Relaxed crystal structures

TlGa26As27 (F-43m), relaxed in r2SCANh:
{"group": "F-43m", "cell": {"a": 17.024}, "sites": [["Tl", "4a", 0, 0, 0], ["Ga", "48h", 0.1678, 0.1678, -0.0001], ["Ga", "24f", 0.3333, 0, 0], ["Ga", "16e", 0.3334, 0.3334, 0.3334], ["Ga", "16e", 0.6666, 0.6666, 0.6666], ["As", "16e", 0.0887, 0.0887, 0.0887], ["As", "48h", 0.0833, 0.0833, 0.7501], ["As", "24g", 0.0835, 0.25, 0.25], ["As", "16e", 0.4167, 0.4167, 0.4167], ["As", "4d", 0.75, 0.75, 0.75]]}

LaGa26As27 (F-43m), relaxed in r2SCANh:
{"group": "F-43m", "cell": {"a": 17.104}, "sites": [["La", "4a", 0, 0, 0], ["Ga", "48h", 0.169, 0.169, 0.0002], ["Ga", "24f", 0.3332, 0, 0], ["Ga", "16e", 0.3335, 0.3335, 0.3335], ["Ga", "16e", 0.6666, 0.6666, 0.6666], ["As", "16e", 0.0948, 0.0948, 0.0948], ["As", "48h", 0.0833, 0.0833, 0.7502], ["As", "24g", 0.0834, 0.25, 0.25], ["As", "16e", 0.4167, 0.4167, 0.4167], ["As", "4d", 0.75, 0.75, 0.75]]}

LaAs (F-43m), relaxed in r2SCANh:
{"group": "F-43m", "cell": {"a": 6.797}, "sites": [["La", "4a", 0, 0, 0], ["As", "4c", 0.25, 0.25, 0.25]]}

Ga26BiAs27 (F-43m), relaxed in r2SCANh:
{"group": "F-43m", "cell": {"a": 17.078}, "sites": [["Bi", "4a", 0, 0, 0], ["Ga", "48h", 0.1687, 0.1687, -0.0003], ["Ga", "24f", 0.3333, 0, 0], ["Ga", "16e", 0.3335, 0.3335, 0.3335], ["Ga", "16e", 0.6666, 0.6666, 0.6666], ["As", "16e", 0.0936, 0.0936, 0.0936], ["As", "48h", 0.0833, 0.0833, 0.75], ["As", "24g", 0.0834, 0.25, 0.25], ["As", "16e", 0.4167, 0.4167, 0.4167], ["As", "4d", 0.75, 0.75, 0.75]]}

Ga26PbGeAs26 (R3m), relaxed in r2SCANh:
{"group": "R3m", "cell": {"a": 12.047, "c": 29.517}, "sites": [["Pb", "3a", 0, 0, 0.0054], ["Ga", "3a", 0, 0, 0.3337], ["Ga", "3a", 0, 0, 0.6669], ["Ga", "18c", 0.3366, 0.0008, 0.0006], ["Ga", "9b", 0.2221, 0.7779, 0.111], ["Ga", "9b", 0.5553, 0.4447, 0.1109], ["Ga", "9b", 0.8879, 0.1121, 0.1117], ["Ga", "9b", 0.1114, 0.8886, 0.8878], ["Ga", "9b", 0.4444, 0.5556, 0.8888], ["Ga", "9b", 0.7777, 0.2223, 0.8888], ["Ge", "3a", 0, 0, 0.094], ["As", "3a", 0, 0, 0.4169], ["As", "3a", 0, 0, 0.7501], ["As", "18c", 0.3341, 0.0004, 0.0836], ["As", "9b", 0.2222, 0.7778, 0.1944], ["As", "9b", 0.5554, 0.4446, 0.1943], ["As", "9b", 0.8883, 0.1117, 0.1948], ["As", "9b", 0.1178, 0.8822, 0.9704], ["As", "9b", 0.4442, 0.5558, 0.9721], ["As", "9b", 0.7777, 0.2223, 0.9722]]}

CaGa25SnAs27 (R3m), relaxed in r2SCANh:
{"group": "R3m", "cell": {"a": 12.103, "c": 29.642}, "sites": [["Ca", "3a", 0, 0, -0.0014], ["Sn", "3a", 0, 0, 0.3328], ["Ga", "3a", 0, 0, 0.6667], ["Ga", "18c", 0.3326, 0.0002, 0], ["Ga", "9b", 0.2198, 0.7802, 0.1114], ["Ga", "9b", 0.5555, 0.4445, 0.1113], ["Ga", "9b", 0.8898, 0.1102, 0.112], ["Ga", "9b", 0.1129, 0.8871, 0.8884], ["Ga", "9b", 0.4444, 0.5556, 0.8871], ["Ga", "9b", 0.7786, 0.2214, 0.8889], ["As", "3a", 0, 0, 0.0899], ["As", "3a", 0, 0, 0.4207], ["As", "3a", 0, 0, 0.75], ["As", "18c", 0.3334, 0.0011, 0.0833], ["As", "9b", 0.2226, 0.7774, 0.1944], ["As", "9b", 0.5561, 0.4439, 0.1946], ["As", "9b", 0.8885, 0.1115, 0.1939], ["As", "9b", 0.1223, 0.8777, 0.9692], ["As", "9b", 0.4507, 0.5493, 0.9706], ["As", "9b", 0.7779, 0.2221, 0.9722]]}

TlGa26SbAs26 (F-43m), relaxed in r2SCANh:
{"group": "F-43m", "cell": {"a": 17.075}, "sites": [["Tl", "4a", 0, 0, 0], ["Ga", "48h", 0.1679, 0.1679, 0.0001], ["Ga", "24f", 0.3332, 0, 0], ["Ga", "16e", 0.3336, 0.3336, 0.3336], ["Ga", "16e", 0.6626, 0.6626, 0.6626], ["As", "16e", 0.0887, 0.0887, 0.0887], ["As", "48h", 0.0824, 0.0824, 0.7501], ["As", "24g", 0.0836, 0.25, 0.25], ["As", "16e", 0.4168, 0.4168, 0.4168], ["Sb", "4d", 0.75, 0.75, 0.75]]}

TlGa26SbAs26 (F-43m), relaxed in PBEsol:
{"group": "F-43m", "cell": {"a": 17.087}, "sites": [["Tl", "4a", 0, 0, 0], ["Ga", "48h", 0.168, 0.168, 0.0001], ["Ga", "24f", 0.3332, 0, 0], ["Ga", "16e", 0.3336, 0.3336, 0.3336], ["Ga", "16e", 0.6626, 0.6626, 0.6626], ["As", "16e", 0.0888, 0.0888, 0.0888], ["As", "48h", 0.0824, 0.0824, 0.7501], ["As", "24g", 0.0837, 0.25, 0.25], ["As", "16e", 0.4168, 0.4168, 0.4168], ["Sb", "4d", 0.75, 0.75, 0.75]]}

TlGa19As20 (I-4), relaxed in r2SCANh:
{"group": "I-4", "cell": {"a": 12.698, "c": 11.364}, "sites": [["Tl", "2a", 0, 0, 0], ["Ga", "2b", 0, 0, 0.5], ["Ga", "2c", 0, 0.5, 0.25], ["Ga", "2d", 0, 0.5, 0.75], ["Ga", "8g", 0.3026, 0.0984, 0.0002], ["Ga", "8g", 0.2005, 0.3984, 0.0006], ["Ga", "8g", 0.2018, 0.8992, 0.2533], ["Ga", "8g", 0.1017, 0.2022, 0.2539], ["As", "8g", 0.1602, 0.0533, 0.1348], ["As", "8g", 0.452, 0.1491, 0.123], ["As", "8g", 0.7528, 0.2487, 0.1228], ["As", "8g", 0.051, 0.3497, 0.1261], ["As", "8g", 0.3501, 0.4501, 0.1246]]}

TlGa25SbAs25 (R3), relaxed in r2SCANh:
{"group": "R3", "cell": {"a": 14.508, "c": 19.71}, "sites": [["Tl", "3a", 0, 0, -0.0003], ["Ga", "9b", 0.0782, 0.7687, 0.0007], ["Ga", "9b", 0.1543, 0.5367, -0.0007], ["Ga", "9b", 0.3104, 0.0772, -0.0007], ["Ga", "9b", 0.8642, 0.0528, 0.6692], ["Ga", "3a", 0, 0, 0.4936], ["Ga", "9b", 0.076, 0.7694, 0.501], ["Ga", "9b", 0.1513, 0.5368, 0.4979], ["Ga", "9b", 0.3073, 0.0773, 0.4997], ["Ga", "9b", 0.5374, 0.385, 0.502], ["As", "3a", 0, 0, 0.1336], ["As", "9b", 0.0766, 0.7693, 0.1254], ["As", "9b", 0.1525, 0.5376, 0.1236], ["As", "9b", 0.3057, 0.0754, 0.1238], ["As", "9b", 0.5373, 0.3852, 0.1266], ["Sb", "3a", 0, 0, 0.6253], ["As", "9b", 0.078, 0.7675, 0.6257], ["As", "9b", 0.1375, 0.9456, 0.9549], ["As", "9b", 0.309, 0.0788, 0.6244], ["As", "9b", 0.537, 0.3824, 0.6263]]}

Ga19SbAs20 (I-4), relaxed in r2SCANh:
{"group": "I-4", "cell": {"a": 12.734, "c": 11.405}, "sites": [["Sb", "2a", 0, 0, 0], ["Ga", "2b", 0, 0, 0.5], ["Ga", "2c", 0, 0.5, 0.25], ["Ga", "2d", 0, 0.5, 0.75], ["Ga", "8g", 0.3036, 0.0971, -0.0001], ["Ga", "8g", 0.2008, 0.3978, 0.0002], ["Ga", "8g", 0.2028, 0.898, 0.2556], ["Ga", "8g", 0.1023, 0.2036, 0.2561], ["As", "8g", 0.1665, 0.0551, 0.1413], ["As", "8g", 0.4524, 0.1485, 0.122], ["As", "8g", 0.7542, 0.2481, 0.1218], ["As", "8g", 0.052, 0.3496, 0.1267], ["As", "8g", 0.35, 0.4502, 0.124]]}

Ga19BiAs20 (I-4), relaxed in r2SCANh:
{"group": "I-4", "cell": {"a": 12.747, "c": 11.426}, "sites": [["Bi", "2a", 0, 0, 0], ["Ga", "2b", 0, 0, 0.5], ["Ga", "2c", 0, 0.5, 0.25], ["Ga", "2d", 0, 0.5, 0.75], ["Ga", "8g", 0.3039, 0.0971, -0.0003], ["Ga", "8g", 0.2007, 0.3976, 0.0004], ["Ga", "8g", 0.2032, 0.898, 0.2563], ["Ga", "8g", 0.1026, 0.204, 0.2568], ["As", "8g", 0.1685, 0.0558, 0.1432], ["As", "8g", 0.4525, 0.1481, 0.1214], ["As", "8g", 0.7545, 0.2477, 0.1217], ["As", "8g", 0.0519, 0.3495, 0.127], ["As", "8g", 0.35, 0.4502, 0.1239]]}

CdGa24PbAs26 (R3), relaxed in r2SCANh:
{"group": "R3", "cell": {"a": 14.514, "c": 19.715}, "sites": [["Pb", "3a", 0, 0, 0.0001], ["Ga", "9b", 0.0755, 0.7638, 0.0014], ["Ga", "9b", 0.15, 0.5353, -0.0002], ["Ga", "9b", 0.313, 0.0798, 0], ["Ga", "9b", 0.5395, 0.3837, 0.0019], ["Cd", "3a", 0, 0, 0.4997], ["Ga", "9b", 0.0779, 0.7699, 0.5], ["Ga", "9b", 0.1535, 0.5371, 0.4972], ["Ga", "9b", 0.3067, 0.0736, 0.4984], ["Ga", "9b", 0.5333, 0.3834, 0.5021], ["As", "3a", 0, 0, 0.1355], ["As", "9b", 0.0792, 0.7695, 0.1257], ["As", "9b", 0.1336, 0.9454, 0.4557], ["As", "9b", 0.306, 0.0779, 0.1244], ["As", "9b", 0.5368, 0.3833, 0.1265], ["As", "3a", 0, 0, 0.6308], ["As", "9b", 0.0761, 0.7698, 0.6251], ["As", "9b", 0.1386, 0.944, 0.9552], ["As", "9b", 0.3052, 0.0773, 0.6231], ["As", "9b", 0.5388, 0.3835, 0.6263]]}

TlGa25SbAs25 (P1), relaxed in r2SCANh:
{"group": "P1", "cell": {"a": 10.645, "b": 10.648, "c": 10.647, "alpha": 85.92, "beta": 85.9, "gamma": 85.9}, "sites": [["Tl", "1a", 0.0011, 0.0005, -0.0017], ["Ga", "1a", 0.3497, 0.1172, 0.0405], ["Ga", "1a", 0.6911, 0.234, 0.0771], ["Ga", "1a", 0.0393, 0.3499, 0.1166], ["Ga", "1a", 0.3842, 0.4608, 0.1565], ["Ga", "1a", 0.7299, 0.5769, 0.192], ["Ga", "1a", 0.0741, 0.6905, 0.2333], ["Ga", "1a", 0.4231, 0.8075, 0.2724], ["Ga", "1a", 0.7666, 0.9232, 0.3067], ["Ga", "1a", 0.1166, 0.0388, 0.3496], ["Ga", "1a", 0.4638, 0.1538, 0.3851], ["Ga", "1a", 0.8077, 0.2695, 0.4222], ["Ga", "1a", 0.154, 0.383, 0.4605], ["Ga", "1a", 0.499, 0.4998, 0.5002], ["Ga", "1a", 0.8439, 0.6144, 0.5365], ["Ga", "1a", 0.1851, 0.724, 0.5707], ["Ga", "1a", 0.5486, 0.845, 0.6139], ["Ga", "1a", 0.8852, 0.9614, 0.6487], ["Ga", "1a", 0.2307, 0.0896, 0.6905], ["Ga", "1a", 0.5774, 0.1925, 0.7307], ["Ga", "1a", 0.9205, 0.3106, 0.7653], ["Ga", "1a", 0.2693, 0.4248, 0.8089], ["Ga", "1a", 0.6157, 0.5377, 0.8465], ["Ga", "1a", 0.9599, 0.6489, 0.8822], ["Ga", "1a", 0.3081, 0.7616, 0.9356], ["Ga", "1a", 0.6496, 0.8832, 0.961], ["As", "1a", 0.1336, 0.1338, 0.1337], ["As", "1a", 0.4729, 0.2421, 0.1657], ["As", "1a", 0.818, 0.3565, 0.2015], ["As", "1a", 0.1635, 0.4727, 0.2424], ["As", "1a", 0.5093, 0.5866, 0.2798], ["As", "1a", 0.8532, 0.7027, 0.317], ["As", "1a", 0.2, 0.8171, 0.3535], ["As", "1a", 0.5486, 0.9326, 0.3959], ["As", "1a", 0.8933, 0.0482, 0.4287], ["As", "1a", 0.2431, 0.1653, 0.4697], ["As", "1a", 0.5872, 0.2792, 0.5101], ["As", "1a", 0.9327, 0.3956, 0.545], ["As", "1a", 0.2778, 0.5066, 0.5861], ["As", "1a", 0.6256, 0.6225, 0.6251], ["As", "1a", 0.9673, 0.7386, 0.662], ["Sb", "1a", 0.3157, 0.8551, 0.7041], ["As", "1a", 0.6667, 0.9721, 0.7409], ["As", "1a", 0.0091, 0.0945, 0.7624], ["As", "1a", 0.3572, 0.2054, 0.8198], ["As", "1a", 0.7019, 0.3176, 0.8555], ["As", "1a", 0.0476, 0.4295, 0.8931], ["As", "1a", 0.3966, 0.5444, 0.9359], ["As", "1a", 0.7396, 0.6633, 0.9711], ["As", "1a", 0.0879, 0.7621, 0.0118], ["As", "1a", 0.4305, 0.8939, 0.0523], ["As", "1a", 0.764, 0.011, 0.0897]]}
